Relaxed structures: Imma MgB7(011) on F-43m GaSb(110)

2 cells of MgB7(011) on 3 of GaSb(110), with [100] along [001]; the film is strained by +2.6% and −1.7% in the plane and +0.0% along its normal. The learned potential PET-MAD placed the film on the substrate, for up to three pairs of terminations. DFT then relaxed up to 6 Å on each side of the interface, with the rest of the substrate held and the rest of the film rigid, and the same atoms of each slab alone.

The interface (168 B, 33 Ga, 24 Mg and 33 Sb atoms), relaxed in r2SCAN+rVV10:
258
Lattice="0 6.1097 0 -12.9606 0 0 0 0 56" pbc="T T F"
Sb -10.806 1.736 7.259
Sb -6.486 1.736 7.259
Sb -2.165 1.736 7.259
Ga -8.648 0.458 8.039
Ga -4.328 0.458 8.039
Ga -0.007 0.458 8.039
Ga -10.796 3.026 9.597
Ga -6.476 3.026 9.597
Ga -2.155 3.026 9.597
Sb -12.958 4.568 9.725
Sb -8.637 4.568 9.725
Sb -4.317 4.568 9.725
Sb -10.797 1.552 11.832
Sb -6.477 1.552 11.832
Sb -2.157 1.552 11.832
Ga -12.958 0.015 11.868
Ga -8.637 0.015 11.868
Ga -4.317 0.015 11.868
Ga -10.8 3.055 14.014
Ga -6.48 3.055 14.014
Ga -2.16 3.055 14.014
Sb -8.64 4.582 14.014
Sb -4.32 4.582 14.014
Sb 0 4.582 14.014
Ga -8.64 0 16.174
Ga -4.32 0 16.174
Ga 0 0 16.174
Sb -10.8 1.527 16.174
Sb -6.48 1.527 16.174
Sb -2.16 1.527 16.174
Ga -10.8 3.055 18.334
Ga -6.48 3.055 18.334
Ga -2.16 3.055 18.334
Sb -8.64 4.582 18.334
Sb -4.32 4.582 18.334
Sb 0 4.582 18.334
Ga -8.64 0 20.494
Ga -4.32 0 20.494
Ga 0 0 20.494
Sb -10.8 1.527 20.494
Sb -6.48 1.527 20.494
Sb -2.16 1.527 20.494
Ga -10.8 3.055 22.654
Ga -6.48 3.055 22.654
Ga -2.16 3.055 22.654
Sb -8.64 4.582 22.654
Sb -4.32 4.582 22.654
Sb 0 4.582 22.654
Ga -8.625 0.015 24.783
Ga -4.309 0.059 24.779
Sb -10.795 1.521 24.785
Sb -6.47 1.531 24.804
Sb -2.101 1.523 24.825
Ga -12.906 6.067 24.861
Ga -2.131 3.326 26.768
Sb -8.616 4.538 26.87
Sb -4.446 4.577 26.883
Ga -6.572 2.934 27.035
Ga -10.746 3.007 26.953
Sb -12.849 4.663 27.123
Sb -2.267 1.728 28.879
Sb -10.547 1.372 29.03
Ga -3.477 5.602 29.043
Ga -8.543 5.686 29.232
Ga -0.064 0.275 29.277
Sb -6.564 1.596 29.317
B -9.898 2.317 31.045
B -3.272 5.241 31.028
B -3.279 1.098 31.068
B -1.464 1.58 31.121
B -8.078 1.722 31.134
B -9.802 4.159 31.146
B -8.053 4.674 31.061
B -1.517 4.782 31.125
B -6.972 3.225 31.199
Mg -5.691 5.622 31.159
B -0.483 0.075 31.346
Mg -12.06 3.422 31.278
B -2.137 0.134 31.938
B -7.863 0.166 31.936
B -8.599 3.189 31.884
B -1.329 3.187 31.875
B -4.077 2.27 32.087
B -4.058 4.105 32.119
B -10.573 5.383 32.143
B -10.59 1.122 32.166
B -5.595 3.187 32.301
B -12.09 0.145 32.399
B -2.81 3.193 32.931
B -9.309 0.179 32.969
B -5.204 1.706 33.328
B -6.027 0.154 33.395
B -11.694 1.642 33.4
B -5.199 4.678 33.359
B -11.679 4.785 33.4
Mg -7.567 1.694 33.511
Mg -1.098 1.674 33.518
B -12.504 3.206 33.457
Mg -1.093 4.735 33.52
Mg -7.601 4.752 33.528
B -2.651 0.146 33.713
B -9.14 3.212 33.7
B -9.979 1.653 33.795
B -3.493 1.708 33.751
B -3.485 4.686 33.767
B -9.971 4.782 33.776
B -12.377 0.154 34.21
B -5.895 3.204 34.155
B -9.589 0.158 34.791
B -3.107 3.201 34.768
B -11.104 1.092 35.047
B -4.625 2.26 35
B -4.624 4.138 35.012
B -11.095 5.321 35.04
B -6.598 0.148 35.096
B -0.931 0.151 35.114
B -7.397 3.209 35.102
B -0.128 3.208 35.111
B -8.258 0.147 35.857
B -1.778 3.202 35.857
Mg -3.027 0.136 36.047
B -7.207 1.649 35.972
B -0.739 1.707 35.975
Mg -9.508 3.191 36.047
B -0.727 4.704 35.972
B -7.219 4.761 35.975
B -5.467 1.097 36.115
B -11.948 2.256 36.122
B -11.947 4.152 36.115
B -5.468 5.311 36.122
B -8.119 1.105 37.398
B -1.635 2.262 37.401
B -1.638 4.159 37.398
B -8.116 5.317 37.401
Mg -10.559 0.136 37.463
B -6.365 1.649 37.542
B -12.86 1.709 37.547
Mg -4.079 3.191 37.463
B -12.845 4.704 37.542
B -6.38 4.764 37.547
B -5.326 0.159 37.66
B -11.807 3.213 37.66
B -12.645 0.141 38.408
B -6.988 0.156 38.419
B -6.164 3.195 38.408
B -0.507 3.211 38.419
B -2.473 1.101 38.506
B -8.953 2.269 38.506
B -8.953 4.156 38.506
B -2.472 5.323 38.506
B -3.988 0.157 38.742
B -10.468 3.212 38.742
B -1.211 0.157 39.351
B -7.692 3.212 39.351
B -3.599 1.647 39.75
B -10.093 1.714 39.743
B -10.079 4.701 39.75
B -3.613 4.769 39.743
B -10.944 0.153 39.769
B -4.464 3.208 39.769
Mg -12.468 1.681 39.953
Mg -5.992 1.68 39.954
Mg -12.472 4.735 39.954
Mg -5.987 4.736 39.953
B -7.516 0.15 40.138
B -1.036 3.205 40.138
B -1.886 1.643 40.169
B -8.382 1.709 40.164
B -8.367 4.698 40.169
B -1.902 4.764 40.164
B -4.288 0.151 40.559
B -10.768 3.206 40.559
B -1.513 0.144 41.169
B -7.993 3.199 41.169
B -3.029 1.089 41.407
B -9.508 2.257 41.404
B -9.51 4.144 41.407
B -3.028 5.311 41.404
B -11.475 0.148 41.492
B -5.815 0.163 41.503
B -12.295 3.218 41.503
B -4.995 3.203 41.492
B -0.176 0.147 42.25
B -6.656 3.202 42.25
Mg -7.906 0.136 42.44
B -12.086 1.649 42.365
B -5.617 1.707 42.368
Mg -1.426 3.191 42.44
B -5.605 4.704 42.365
B -12.098 4.761 42.368
B -10.345 1.097 42.508
B -3.866 2.256 42.515
B -3.865 4.152 42.508
B -10.347 5.311 42.515
B -0.036 1.105 43.79
B -6.514 2.262 43.794
B -6.517 4.159 43.79
B -0.034 5.317 43.794
Mg -2.477 0.136 43.855
B -11.244 1.649 43.935
B -4.778 1.709 43.939
Mg -8.957 3.191 43.855
B -4.763 4.704 43.935
B -11.258 4.764 43.939
B -10.205 0.159 44.052
B -3.724 3.213 44.052
B -11.859 0.156 44.8
B -4.533 0.154 44.821
B -11.013 3.208 44.821
B -5.379 3.211 44.8
B -7.364 1.089 44.881
B -0.885 2.276 44.88
B -0.884 4.144 44.881
B -7.365 5.331 44.88
B -8.891 0.155 45.154
B -2.41 3.209 45.154
B -6.088 0.154 45.718
B -12.568 3.209 45.718
B -2.877 0.154 46.082
B -8.499 1.645 46.146
B -2.019 1.718 46.144
B -9.357 3.209 46.082
B -2.018 4.7 46.146
B -8.499 4.773 46.144
B -12.483 0.155 46.44
Mg -10.9 1.669 46.409
Mg -4.42 1.698 46.408
B -6.003 3.21 46.44
Mg -4.42 4.724 46.409
Mg -10.9 4.753 46.408
B -6.786 1.634 46.533
B -0.308 1.73 46.53
B -0.306 4.689 46.533
B -6.788 4.785 46.53
B -9.156 0.153 46.99
B -2.675 3.208 46.99
B -6.37 0.154 47.562
B -12.851 3.209 47.562
B -7.888 1.079 47.809
B -1.408 2.284 47.809
B -1.407 4.134 47.809
B -7.889 5.338 47.809
B -3.36 0.152 47.858
B -9.84 3.207 47.858
B -10.613 0.154 48.119
B -4.133 3.209 48.119
B -4.944 0.154 48.484
B -11.424 3.209 48.484
Mg -12.942 0.171 48.665
B -3.943 1.573 48.71
B -10.431 1.789 48.71
Mg -6.461 3.225 48.665
B -10.423 4.628 48.71
B -3.951 4.844 48.71
B -2.194 1.019 48.766
B -8.672 2.34 48.764
B -8.675 4.074 48.766
B -2.192 5.395 48.764

The strained slab of Imma MgB7(011) alone (168 B and 24 Mg atoms), relaxed in r2SCAN+rVV10:
192
Lattice="0 6.1097 0 -12.9606 0 0 0 0 30.72" pbc="T T F"
B -8.131 1.853 6.493
B -9.832 2.32 6.47
Mg -12.141 2.729 6.524
B -1.644 4.904 6.495
B -3.354 5.37 6.475
Mg -5.677 5.748 6.521
B -3.577 0.922 6.599
B -1.349 1.635 6.599
B -10.04 3.986 6.593
B -7.851 4.684 6.6
B -0.527 0.22 6.758
B -7.013 3.276 6.764
B -7.934 0.199 7.114
B -1.445 3.255 7.119
B -2.191 0.25 7.311
B -8.677 3.299 7.339
B -10.578 1.088 7.511
B -4.12 2.292 7.486
B -4.096 4.139 7.514
B -10.599 5.349 7.487
B -12.101 0.158 7.776
B -5.621 3.212 7.775
B -9.322 0.177 8.303
B -2.84 3.229 8.302
B -11.667 1.641 8.793
Mg -7.532 1.714 8.803
B -5.192 1.733 8.766
B -5.186 4.694 8.794
B -11.672 4.789 8.768
Mg -1.052 4.77 8.803
B -5.953 0.166 8.859
Mg -1.093 1.737 8.937
B -12.436 3.222 8.858
Mg -7.574 4.791 8.938
B -2.619 0.164 9.215
B -9.944 1.656 9.177
B -3.468 1.726 9.15
B -9.098 3.22 9.213
B -3.463 4.708 9.177
B -9.949 4.782 9.154
B -12.362 0.167 9.602
B -5.882 3.221 9.601
B -9.571 0.165 10.168
B -3.09 3.219 10.167
B -11.086 1.103 10.434
B -4.608 2.276 10.424
B -4.604 4.157 10.435
B -11.089 5.332 10.425
B -6.612 0.168 10.512
B -0.958 0.156 10.488
B -7.435 3.211 10.491
B -0.131 3.223 10.512
B -8.255 0.16 11.26
B -1.775 3.215 11.26
B -7.204 1.663 11.376
B -0.735 1.72 11.378
B -0.724 4.717 11.376
B -7.216 4.775 11.378
Mg -3.024 0.149 11.451
B -5.463 1.111 11.519
B -11.945 2.27 11.525
Mg -9.504 3.204 11.451
B -11.944 4.166 11.519
B -5.465 5.325 11.525
B -8.115 1.118 12.801
B -1.632 2.275 12.805
B -1.635 4.173 12.801
B -8.113 5.33 12.805
Mg -10.556 0.149 12.866
B -6.362 1.663 12.946
Mg -4.075 3.204 12.866
B -12.842 4.718 12.946
B -12.857 1.723 12.95
B -6.376 4.777 12.95
B -5.323 0.172 13.063
B -11.803 3.227 13.063
B -12.641 0.154 13.811
B -6.984 0.169 13.822
B -6.161 3.209 13.811
B -0.504 3.224 13.822
B -2.469 1.114 13.909
B -8.949 2.282 13.909
B -8.95 4.169 13.909
B -2.469 5.337 13.909
B -3.985 0.17 14.145
B -10.465 3.225 14.145
B -1.208 0.171 14.754
B -7.688 3.225 14.754
B -10.09 1.727 15.147
B -3.61 4.782 15.147
B -10.941 0.167 15.172
B -3.596 1.66 15.153
B -4.461 3.221 15.172
B -10.076 4.715 15.153
Mg -12.464 1.694 15.356
Mg -5.989 1.694 15.358
Mg -12.469 4.749 15.358
Mg -5.984 4.749 15.356
B -7.513 0.164 15.541
B -1.032 3.218 15.541
B -8.379 1.723 15.568
B -1.883 1.657 15.572
B -8.363 4.712 15.572
B -1.898 4.778 15.568
B -4.285 0.165 15.963
B -10.765 3.22 15.963
B -1.51 0.158 16.573
B -7.99 3.213 16.573
B -3.026 1.103 16.81
B -9.505 2.27 16.808
B -9.506 4.157 16.81
B -3.025 5.325 16.808
B -11.472 0.162 16.895
B -5.811 0.176 16.906
B -12.292 3.231 16.906
B -4.992 3.217 16.895
B -0.173 0.16 17.653
B -6.653 3.215 17.653
Mg -7.903 0.149 17.843
B -12.082 1.663 17.768
B -5.614 1.72 17.771
Mg -1.422 3.204 17.843
B -5.602 4.717 17.768
B -12.094 4.775 17.771
B -10.342 1.111 17.911
B -3.863 2.27 17.918
B -3.862 4.166 17.911
B -10.343 5.325 17.918
B -0.033 1.118 19.194
B -6.511 2.275 19.198
B -6.513 4.173 19.194
B -0.03 5.33 19.198
Mg -2.474 0.149 19.259
B -11.24 1.663 19.338
B -4.775 1.723 19.343
Mg -8.954 3.204 19.259
B -4.76 4.718 19.338
B -11.255 4.777 19.343
B -10.201 0.172 19.456
B -3.721 3.227 19.456
B -11.856 0.169 20.204
B -4.53 0.167 20.224
B -11.01 3.222 20.224
B -5.376 3.224 20.204
B -7.361 1.103 20.285
B -0.881 2.29 20.283
B -0.881 4.158 20.285
B -7.362 5.345 20.283
B -8.887 0.168 20.557
B -2.407 3.223 20.557
B -6.084 0.168 21.121
B -12.565 3.223 21.121
B -2.873 0.168 21.486
B -8.495 1.659 21.549
B -2.016 1.732 21.547
B -9.354 3.222 21.486
B -2.015 4.714 21.549
B -8.496 4.786 21.547
B -12.48 0.169 21.843
Mg -10.897 1.682 21.812
Mg -4.417 1.711 21.811
B -5.999 3.223 21.843
Mg -4.417 4.737 21.812
Mg -10.897 4.766 21.811
B -6.783 1.648 21.936
B -0.305 1.744 21.934
B -0.302 4.703 21.936
B -6.785 4.798 21.934
B -9.152 0.167 22.393
B -2.672 3.221 22.393
B -6.367 0.168 22.965
B -12.847 3.223 22.965
B -7.884 1.093 23.212
B -1.405 2.297 23.212
B -1.404 4.147 23.212
B -7.885 5.352 23.212
B -3.357 0.165 23.262
B -9.837 3.22 23.262
B -10.61 0.168 23.522
B -4.129 3.223 23.522
B -4.94 0.168 23.887
B -11.421 3.222 23.887
Mg -12.938 0.184 24.069
B -3.94 1.587 24.114
B -10.428 1.802 24.113
Mg -6.458 3.239 24.069
B -10.42 4.642 24.114
B -3.947 4.857 24.113
B -2.191 1.033 24.17
B -8.669 2.353 24.167
B -8.671 4.088 24.17
B -2.189 5.408 24.167
